Relaxed structures: I4/mmm Sr4P2O(101) on P63mc CdSe(10-10)

3 cells of Sr4P2O(101) on 4 of CdSe(10-10), with [1-1-1] along [1-210]; the film is strained by +2.6% and −0.7% in the plane and −0.1% along its normal. The learned potential PET-MAD placed the film on the substrate, for up to three pairs of terminations. DFT then relaxed up to 6 Å on each side of the interface, with the rest of the substrate held and the rest of the film rigid, and the same atoms of each slab alone.

The interface (48 Cd, 15 O, 30 P, 48 Se and 60 Sr atoms), relaxed in r2SCAN+rVV10:
201
Lattice="-8.6569 0 0 -4.3285 -14.0974 0 0 0 57.6" pbc="T T F"
Se -10.822 -9.943 6.99
Se -6.494 -9.943 6.99
Se -6.494 -2.895 6.99
Se -2.165 -2.895 6.99
Cd -10.818 -7.562 7.827
Cd -6.49 -7.562 7.827
Cd -6.49 -0.513 7.827
Cd -2.161 -0.513 7.827
Cd -8.657 -10.574 8.338
Cd -4.328 -10.574 8.338
Cd -8.657 -3.525 8.338
Cd -4.328 -3.525 8.338
Se -8.656 -13.293 8.458
Se -4.327 -13.293 8.458
Se -8.656 -6.244 8.458
Se -4.327 -6.244 8.458
Se -8.658 -9.744 10.892
Se -4.329 -9.744 10.892
Se -8.658 -2.695 10.892
Se -4.329 -2.695 10.892
Cd -8.656 -7.094 10.977
Cd -4.328 -7.094 10.977
Cd -8.656 -0.046 10.977
Cd -4.328 -0.046 10.977
Se -10.821 -13.227 12.17
Se -6.493 -13.227 12.17
Cd -10.821 -10.575 12.17
Cd -6.493 -10.575 12.17
Se -6.493 -6.179 12.17
Se -2.164 -6.179 12.17
Cd -6.493 -3.526 12.17
Cd -2.164 -3.526 12.17
Se -10.821 -9.703 14.669
Se -6.493 -9.703 14.669
Cd -6.493 -7.05 14.669
Cd -2.164 -7.05 14.669
Se -6.493 -2.654 14.669
Se -2.164 -2.654 14.669
Cd -6.493 -0.002 14.669
Cd -2.164 -0.002 14.669
Se -8.657 -13.227 15.918
Se -4.329 -13.227 15.918
Cd -8.657 -10.575 15.918
Cd -4.329 -10.575 15.918
Se -8.657 -6.179 15.918
Se -4.329 -6.179 15.918
Cd -8.657 -3.526 15.918
Cd -4.329 -3.526 15.918
Se -8.657 -9.703 18.417
Se -4.329 -9.703 18.417
Cd -8.657 -7.05 18.417
Cd -4.329 -7.05 18.417
Se -8.657 -2.654 18.417
Se -4.329 -2.654 18.417
Cd -4.329 -0.002 18.417
Cd 0 -0.002 18.417
Se -10.821 -13.227 19.667
Se -6.493 -13.227 19.667
Cd -10.821 -10.575 19.667
Cd -6.493 -10.575 19.667
Se -6.493 -6.179 19.667
Se -2.164 -6.179 19.667
Cd -6.493 -3.526 19.667
Cd -2.164 -3.526 19.667
Se -10.821 -9.703 22.166
Se -6.493 -9.703 22.166
Cd -6.493 -7.05 22.166
Cd -2.164 -7.05 22.166
Se -6.493 -2.654 22.166
Se -2.164 -2.654 22.166
Cd -6.493 -0.002 22.166
Cd -2.164 -0.002 22.166
Cd -4.37 -3.953 23.028
Se -8.66 -12.929 23.095
Se -4.335 -13.038 23.25
Se -8.657 -6.199 23.38
Cd -8.613 -3.562 23.365
Cd -8.66 -10.278 23.624
Cd -4.337 -10.301 23.625
Se -4.312 -6.442 23.562
Se -4.186 -2.526 25.292
Cd -8.824 -13.985 25.403
Cd -0.104 -0.115 25.533
Cd -8.371 -6.981 25.858
Cd -2.005 -3.627 25.923
Se -8.272 -2.678 25.892
Se -4.494 -9.778 26.277
Se -8.806 -9.639 26.324
Se -10.881 -13.702 26.947
Se -6.686 -13.476 26.866
Se -6.284 -5.826 26.976
Se -10.409 -5.836 27.215
Cd -11.113 -11.088 27.442
Cd -4 -7.302 27.385
Cd -5.437 -3.168 27.388
Cd -6.731 -10.9 27.603
Sr -8.159 -3.884 28.959
Sr -4.768 -13.378 29.088
Sr -6.733 -7.907 29.117
Sr -8.713 -13.724 29.474
Sr -2.865 -4.557 29.832
P -5.474 -2.738 29.808
P -11.155 -11.718 29.921
Sr -10.003 -8.924 29.867
P -4.029 -7.445 29.982
P -6.989 -10.943 30.222
P -1.112 -1.69 30.76
P -8.488 -6.19 30.921
Sr -4.372 -10.071 31.648
Sr -5.721 -5.314 31.813
Sr -7.037 -0.762 31.796
O -8.873 -13.951 32.161
O -3.187 -4.572 32.241
Sr -3.747 -2.174 32.218
Sr -9.44 -11.533 32.263
O -10.144 -9.169 32.313
Sr -2.422 -6.899 32.414
Sr -6.325 -13.407 33.043
Sr -9.252 -3.851 33.056
Sr -7.909 -8.324 33.208
P -12.231 -12.404 33.993
P -6.441 -2.973 34.038
P -5.037 -7.683 34.092
Sr -10.955 -9.412 34.591
Sr -3.741 -4.713 34.591
Sr -5.184 -0.014 34.591
P -8.259 -11.197 35.201
P -9.702 -6.498 35.201
P -2.488 -1.799 35.201
Sr -5.498 -10.369 36.083
Sr -6.941 -5.67 36.083
Sr -8.384 -0.971 36.083
Sr -10.892 -11.957 36.886
O -2.958 -9.608 36.885
Sr -3.678 -7.258 36.886
O -4.401 -4.909 36.885
Sr -5.121 -2.558 36.886
O -5.843 -0.21 36.885
Sr -7.629 -13.551 37.687
Sr -9.072 -8.852 37.687
Sr -1.858 -4.153 37.687
P -4.867 -12.718 38.57
P -6.31 -8.019 38.57
P -7.753 -3.32 38.57
Sr -3.615 -9.802 39.18
Sr -5.058 -5.103 39.18
Sr -6.5 -0.404 39.18
P -9.575 -11.587 39.79
P -2.361 -6.888 39.79
P -3.804 -2.188 39.79
Sr -6.814 -10.759 40.672
Sr -8.257 -6.059 40.672
Sr -1.043 -1.36 40.672
Sr -12.209 -12.346 41.474
O -4.274 -9.998 41.474
Sr -4.994 -7.647 41.474
O -5.717 -5.299 41.474
Sr -6.437 -2.948 41.474
O -7.16 -0.6 41.474
Sr -8.946 -13.941 42.276
Sr -10.389 -9.242 42.276
Sr -3.175 -4.543 42.276
P -6.184 -13.108 43.159
P -7.627 -8.409 43.159
P -9.069 -3.709 43.159
Sr -4.931 -10.192 43.769
Sr -6.374 -5.493 43.769
Sr -7.817 -0.794 43.769
P -10.892 -11.976 44.379
P -3.678 -7.277 44.379
P -5.12 -2.578 44.379
Sr -8.131 -11.148 45.261
Sr -9.574 -6.449 45.261
Sr -2.36 -1.75 45.261
Sr -4.943 -12.76 46.047
O -5.661 -10.407 46.047
Sr -6.386 -8.061 46.047
O -7.104 -5.708 46.047
Sr -7.829 -3.362 46.047
O -8.547 -1.009 46.047
Sr -3.074 -9.649 46.741
Sr -4.516 -4.949 46.741
Sr -5.959 -0.25 46.741
P -7.521 -13.52 47.745
P -8.963 -8.821 47.745
P -1.749 -4.122 47.745
Sr -5.968 -10.501 48.481
Sr -7.411 -5.802 48.481
Sr -8.854 -1.102 48.481
P -12.182 -12.322 48.756
P -4.968 -7.623 48.756
P -6.411 -2.924 48.756
Sr -9.312 -11.498 49.336
Sr -2.098 -6.799 49.336
Sr -3.541 -2.1 49.336
O -7.3 -10.885 50.466
O -8.743 -6.186 50.466
O -1.529 -1.487 50.466
Sr -6.055 -13.086 50.594
Sr -7.498 -8.387 50.594
Sr -8.941 -3.688 50.594

The strained slab of I4/mmm Sr4P2O(101) alone (15 O, 30 P and 60 Sr atoms), relaxed in r2SCAN+rVV10:
105
Lattice="-8.6569 0 0 -4.3285 -14.0974 0 0 0 34.56" pbc="T T F"
Sr -5.016 -12.802 6.588
Sr -6.46 -8.103 6.592
Sr -7.903 -3.402 6.59
Sr -8.603 -13.792 7.189
P -11.077 -11.992 7.238
Sr -10.049 -9.091 7.189
P -3.863 -7.293 7.235
Sr -2.832 -4.393 7.189
P -5.306 -2.594 7.237
P -6.942 -10.819 7.974
P -8.387 -6.117 7.979
P -1.172 -1.419 7.976
Sr -4.185 -9.971 9.146
Sr -5.628 -5.264 9.143
Sr -7.071 -0.564 9.144
O -8.794 -13.875 9.634
O -10.237 -9.175 9.634
O -3.024 -4.477 9.634
Sr -9.498 -11.516 9.702
Sr -2.294 -6.82 9.704
Sr -3.733 -2.12 9.704
Sr -6.343 -13.147 10.491
Sr -7.788 -8.439 10.49
Sr -9.229 -3.748 10.489
P -12.192 -12.326 11.462
P -4.978 -7.627 11.462
P -6.42 -2.928 11.462
Sr -9.455 -14.06 11.994
Sr -10.898 -9.361 11.994
Sr -3.684 -4.662 11.994
P -8.202 -11.145 12.604
P -9.645 -6.446 12.604
P -2.431 -1.747 12.604
Sr -5.441 -10.317 13.486
Sr -6.884 -5.618 13.486
Sr -8.327 -0.919 13.486
Sr -10.835 -11.905 14.289
O -11.558 -9.556 14.288
Sr -3.621 -7.206 14.289
O -4.344 -4.857 14.288
Sr -5.064 -2.507 14.289
O -5.787 -0.158 14.288
Sr -7.572 -13.5 15.09
Sr -9.015 -8.8 15.09
Sr -1.801 -4.101 15.09
P -4.811 -12.666 15.973
P -6.253 -7.967 15.973
P -7.696 -3.268 15.973
Sr -3.558 -9.75 16.583
Sr -5.001 -5.051 16.583
Sr -6.443 -0.352 16.583
P -9.518 -11.535 17.193
P -2.304 -6.836 17.193
P -3.747 -2.137 17.193
Sr -6.757 -10.707 18.075
Sr -8.2 -6.008 18.075
Sr -0.986 -1.308 18.075
Sr -12.152 -12.294 18.877
O -4.217 -9.946 18.877
Sr -4.937 -7.595 18.877
O -5.66 -5.247 18.877
Sr -6.38 -2.896 18.877
O -7.103 -0.548 18.877
Sr -8.889 -13.889 19.679
Sr -10.332 -9.19 19.679
Sr -3.118 -4.491 19.679
P -6.127 -13.056 20.562
P -7.57 -8.357 20.562
P -9.012 -3.658 20.562
Sr -4.874 -10.14 21.172
Sr -6.317 -5.441 21.172
Sr -7.76 -0.742 21.172
P -10.835 -11.925 21.782
P -3.621 -7.225 21.782
P -5.063 -2.526 21.782
Sr -8.074 -11.096 22.664
Sr -9.517 -6.397 22.664
Sr -2.303 -1.698 22.664
Sr -4.886 -12.709 23.45
Sr -6.329 -8.009 23.45
Sr -7.772 -3.31 23.45
O -5.604 -10.356 23.45
O -7.047 -5.657 23.45
O -8.49 -0.957 23.45
Sr -3.017 -9.597 24.144
Sr -4.459 -4.898 24.144
Sr -5.902 -0.199 24.144
P -7.463 -13.468 25.148
P -8.906 -8.769 25.148
P -1.692 -4.07 25.148
Sr -5.911 -10.449 25.884
Sr -7.354 -5.75 25.884
Sr -8.797 -1.051 25.884
P -12.125 -12.271 26.159
P -4.911 -7.572 26.159
P -6.354 -2.873 26.159
Sr -9.255 -11.446 26.738
Sr -10.698 -6.747 26.738
Sr -3.484 -2.048 26.738
O -7.243 -10.834 27.869
O -8.686 -6.135 27.869
O -1.472 -1.435 27.869
Sr -5.998 -13.034 27.997
Sr -7.441 -8.335 27.997
Sr -8.884 -3.636 27.997

The interface (48 Cd, 15 O, 30 P, 48 Se and 60 Sr atoms), relaxed in r2SCAN+rVV10:
201
Lattice="-8.6569 0 0 -4.3285 -14.0974 0 0 0 57.6" pbc="T T F"
Se -10.822 -9.943 6.923
Se -6.494 -9.943 6.923
Se -6.494 -2.895 6.923
Se -2.165 -2.895 6.923
Cd -10.818 -7.562 7.76
Cd -6.49 -7.562 7.76
Cd -6.49 -0.513 7.76
Cd -2.161 -0.513 7.76
Cd -8.657 -10.574 8.272
Cd -4.328 -10.574 8.272
Cd -8.657 -3.525 8.272
Cd -4.328 -3.525 8.272
Se -8.656 -13.293 8.391
Se -4.327 -13.293 8.391
Se -8.656 -6.244 8.391
Se -4.327 -6.244 8.391
Se -8.658 -9.744 10.825
Se -4.329 -9.744 10.825
Se -8.658 -2.695 10.825
Se -4.329 -2.695 10.825
Cd -8.656 -7.094 10.911
Cd -4.328 -7.094 10.911
Cd -8.656 -0.046 10.911
Cd -4.328 -0.046 10.911
Se -10.821 -13.227 12.103
Se -6.493 -13.227 12.103
Cd -10.821 -10.575 12.103
Cd -6.493 -10.575 12.103
Se -6.493 -6.179 12.103
Se -2.164 -6.179 12.103
Cd -6.493 -3.526 12.103
Cd -2.164 -3.526 12.103
Se -10.821 -9.703 14.602
Se -6.493 -9.703 14.602
Cd -6.493 -7.05 14.602
Cd -2.164 -7.05 14.602
Se -6.493 -2.654 14.602
Se -2.164 -2.654 14.602
Cd -6.493 -0.002 14.602
Cd -2.164 -0.002 14.602
Se -8.657 -13.227 15.852
Se -4.329 -13.227 15.852
Cd -8.657 -10.575 15.852
Cd -4.329 -10.575 15.852
Se -8.657 -6.179 15.852
Se -4.329 -6.179 15.852
Cd -8.657 -3.526 15.852
Cd -4.329 -3.526 15.852
Se -8.657 -9.703 18.351
Se -4.329 -9.703 18.351
Cd -8.657 -7.05 18.351
Cd -4.329 -7.05 18.351
Se -8.657 -2.654 18.351
Se -4.329 -2.654 18.351
Cd -4.329 -0.002 18.351
Cd 0 -0.002 18.351
Se -10.821 -13.227 19.6
Se -6.493 -13.227 19.6
Cd -10.821 -10.575 19.6
Cd -6.493 -10.575 19.6
Se -6.493 -6.179 19.6
Se -2.164 -6.179 19.6
Cd -6.493 -3.526 19.6
Cd -2.164 -3.526 19.6
Se -10.821 -9.703 22.099
Se -6.493 -9.703 22.099
Cd -6.493 -7.05 22.099
Cd -2.164 -7.05 22.099
Se -6.493 -2.654 22.099
Se -2.164 -2.654 22.099
Cd -6.493 -0.002 22.099
Cd -2.164 -0.002 22.099
Se -8.654 -13.262 23.304
Se -4.372 -6.154 23.286
Se -8.622 -6.132 23.273
Se -4.31 -13.29 23.356
Cd -8.648 -10.616 23.366
Cd -4.333 -10.63 23.401
Cd -8.662 -3.469 23.375
Cd -4.312 -3.484 23.386
Cd -4.699 -7.415 25.588
Cd -8.245 -7.262 25.641
Cd -8.513 -14.066 25.806
Cd -12.713 -13.934 25.933
Se -4.664 -10.013 25.973
Se -8.465 -9.892 25.964
Se -3.997 -2.754 25.954
Se -8.54 -2.69 25.965
Se -2.16 -6.844 26.212
Cd -6.261 -3.915 26.393
Cd -1.896 -4.354 26.812
Cd -10.877 -9.74 26.938
Se -6.371 -13.423 27.086
Se -10.529 -13.103 27.128
Se -6.439 -6.32 27.296
Cd -6.988 -10.929 27.962
Sr -1.395 -1.855 28.842
Sr -3.947 -11.861 28.903
O -1.534 -4.523 28.966
O -11.37 -9.429 29.056
Sr -2.782 -6.823 29.117
O -8.588 -0.086 29.348
Sr -6.462 -0.682 30.027
Sr -7.993 -5.242 30.058
Sr -9.484 -10.003 30.427
P -6.574 -10.815 30.464
P -5.179 -6.078 30.983
P -3.738 -1.401 31.034
Sr -4.156 -9.062 31.076
Sr -5.547 -13.743 31.232
Sr -2.617 -4.188 31.158
P -9.821 -7.281 31.831
P -8.405 -2.678 31.895
P -11.324 -11.977 31.958
Sr -5.632 -3.448 32.838
Sr -8.642 -13.074 32.943
Sr -6.996 -7.874 32.892
O -4.577 -8.892 33.493
O -5.934 -13.576 33.601
Sr -5.274 -11.228 33.577
Sr -3.694 -6.556 33.55
O -2.966 -4.224 33.6
Sr -2.254 -1.886 33.62
Sr -10.66 -9.639 34.366
Sr -9.217 -4.94 34.366
Sr -7.774 -0.241 34.366
P -7.898 -10.473 35.249
P -6.455 -5.774 35.249
P -5.012 -1.074 35.249
Sr -6.645 -13.388 35.859
Sr -5.202 -8.689 35.859
Sr -3.759 -3.99 35.859
P -3.949 -11.604 36.469
P -2.506 -6.905 36.469
P -1.063 -2.206 36.469
Sr -9.845 -12.432 37.351
Sr -8.402 -7.733 37.351
Sr -6.959 -3.034 37.351
O -7.305 -13.193 38.153
Sr -6.582 -10.844 38.153
O -5.862 -8.494 38.153
Sr -5.139 -6.145 38.153
O -4.419 -3.795 38.153
Sr -3.696 -1.446 38.153
Sr -4.762 -13.949 38.955
Sr -3.319 -9.249 38.955
Sr -1.876 -4.55 38.955
P -9.214 -10.083 39.838
P -7.771 -5.384 39.838
P -6.329 -0.685 39.838
Sr -7.961 -12.999 40.448
Sr -6.519 -8.3 40.448
Sr -5.076 -3.6 40.448
P -5.265 -11.214 41.058
P -3.822 -6.515 41.058
P -2.379 -1.816 41.058
Sr -11.161 -12.042 41.94
Sr -9.718 -7.343 41.94
Sr -8.275 -2.644 41.94
O -8.621 -12.803 42.741
Sr -7.898 -10.455 42.742
O -7.178 -8.104 42.741
Sr -6.455 -5.755 42.742
O -5.735 -3.405 42.741
Sr -5.013 -1.056 42.742
Sr -6.079 -13.559 43.544
Sr -4.636 -8.86 43.544
Sr -3.193 -4.16 43.544
P -10.531 -9.693 44.427
P -9.088 -4.994 44.427
P -7.645 -0.295 44.427
Sr -9.278 -12.609 45.036
Sr -7.835 -7.91 45.036
Sr -6.392 -3.211 45.036
P -6.582 -10.825 45.646
P -5.139 -6.125 45.646
P -3.696 -1.426 45.646
Sr -3.746 -11.669 46.571
Sr -2.304 -6.97 46.571
Sr -0.861 -2.271 46.571
Sr -9.252 -10.048 47.332
Sr -7.809 -5.349 47.332
Sr -6.366 -0.65 47.332
O -9.986 -12.398 47.396
O -8.543 -7.699 47.396
O -7.101 -3 47.396
Sr -7.358 -13.184 47.909
Sr -5.915 -8.484 47.909
Sr -4.473 -3.785 47.909
P -4.607 -14.03 49.059
P -3.164 -9.331 49.059
P -1.721 -4.632 49.059
P -7.699 -10.518 49.825
P -6.256 -5.819 49.825
P -4.814 -1.12 49.825
Sr -10.177 -12.319 49.873
Sr -8.734 -7.62 49.873
Sr -7.292 -2.921 49.873
Sr -5.104 -11.312 50.476
Sr -3.662 -6.613 50.476
Sr -2.219 -1.914 50.476

The strained slab of I4/mmm Sr4P2O(101) alone (15 O, 30 P and 60 Sr atoms), relaxed in r2SCAN+rVV10:
105
Lattice="-8.6569 0 0 -4.3285 -14.0974 0 0 0 34.56" pbc="T T F"
Sr -3.946 -11.704 6.581
Sr -2.503 -7.005 6.581
Sr -1.061 -2.306 6.581
O -11.347 -9.514 6.668
O -9.904 -4.814 6.668
O -8.461 -0.115 6.668
Sr -9.347 -10.12 7.851
Sr -7.904 -5.42 7.851
Sr -6.461 -0.721 7.851
P -6.478 -10.937 8.385
P -5.035 -6.238 8.386
P -3.592 -1.538 8.385
Sr -5.483 -13.812 8.666
Sr -4.04 -9.113 8.666
Sr -2.597 -4.413 8.666
P -11.16 -12.136 9.42
P -9.717 -7.436 9.42
P -8.275 -2.737 9.42
Sr -8.381 -12.963 10.413
Sr -6.938 -8.263 10.413
Sr -5.496 -3.564 10.413
O -5.813 -13.714 11.092
Sr -5.08 -11.369 11.094
O -4.369 -9.016 11.092
Sr -3.636 -6.671 11.094
O -2.926 -4.316 11.092
Sr -2.194 -1.971 11.094
Sr -10.537 -9.754 11.893
Sr -9.095 -5.055 11.893
Sr -7.652 -0.356 11.893
P -7.775 -10.587 12.776
P -6.333 -5.888 12.776
P -4.89 -1.189 12.776
Sr -6.523 -13.503 13.386
Sr -5.08 -8.804 13.386
Sr -3.637 -4.105 13.386
P -3.826 -11.719 13.996
P -2.384 -7.02 13.996
P -0.941 -2.321 13.996
Sr -9.722 -12.547 14.878
Sr -8.28 -7.848 14.878
Sr -6.837 -3.149 14.878
O -7.182 -13.308 15.68
Sr -6.46 -10.959 15.68
O -5.739 -8.609 15.68
Sr -5.017 -6.26 15.68
O -4.297 -3.909 15.68
Sr -3.574 -1.561 15.68
Sr -4.64 -14.063 16.482
Sr -3.197 -9.364 16.482
Sr -1.754 -4.665 16.482
P -9.092 -10.198 17.365
P -7.649 -5.499 17.365
P -6.206 -0.799 17.365
Sr -7.839 -13.114 17.975
Sr -6.396 -8.414 17.975
Sr -4.953 -3.715 17.975
P -5.143 -11.329 18.585
P -3.7 -6.63 18.585
P -2.257 -1.931 18.585
Sr -11.039 -12.157 19.467
Sr -9.596 -7.458 19.467
Sr -8.153 -2.759 19.467
O -8.498 -12.918 20.269
Sr -7.776 -10.569 20.269
O -7.056 -8.219 20.269
Sr -6.333 -5.87 20.269
O -5.613 -3.52 20.269
Sr -4.89 -1.171 20.269
Sr -5.956 -13.674 21.071
Sr -4.513 -8.975 21.071
Sr -3.071 -4.275 21.071
P -10.408 -9.808 21.954
P -8.965 -5.109 21.954
P -7.522 -0.41 21.954
Sr -9.155 -12.724 22.564
Sr -7.713 -8.025 22.564
Sr -6.27 -3.326 22.564
P -6.459 -10.939 23.174
P -5.016 -6.24 23.174
P -3.573 -1.541 23.174
Sr -3.624 -11.784 24.098
Sr -2.181 -7.085 24.098
Sr -0.738 -2.386 24.098
O -9.864 -12.513 24.923
Sr -9.129 -10.163 24.859
O -8.421 -7.814 24.923
Sr -7.686 -5.464 24.859
O -6.978 -3.114 24.923
Sr -6.244 -0.765 24.859
Sr -7.236 -13.298 25.436
Sr -5.793 -8.599 25.436
Sr -4.35 -3.9 25.436
P -3.042 -9.446 26.586
P -1.599 -4.747 26.586
P -0.156 -0.048 26.586
Sr -10.055 -12.434 27.4
P -7.577 -10.633 27.352
Sr -8.612 -7.734 27.4
P -6.134 -5.934 27.352
Sr -7.169 -3.035 27.4
P -4.691 -1.235 27.352
Sr -4.982 -11.427 28.003
Sr -3.539 -6.728 28.003
Sr -2.096 -2.029 28.003
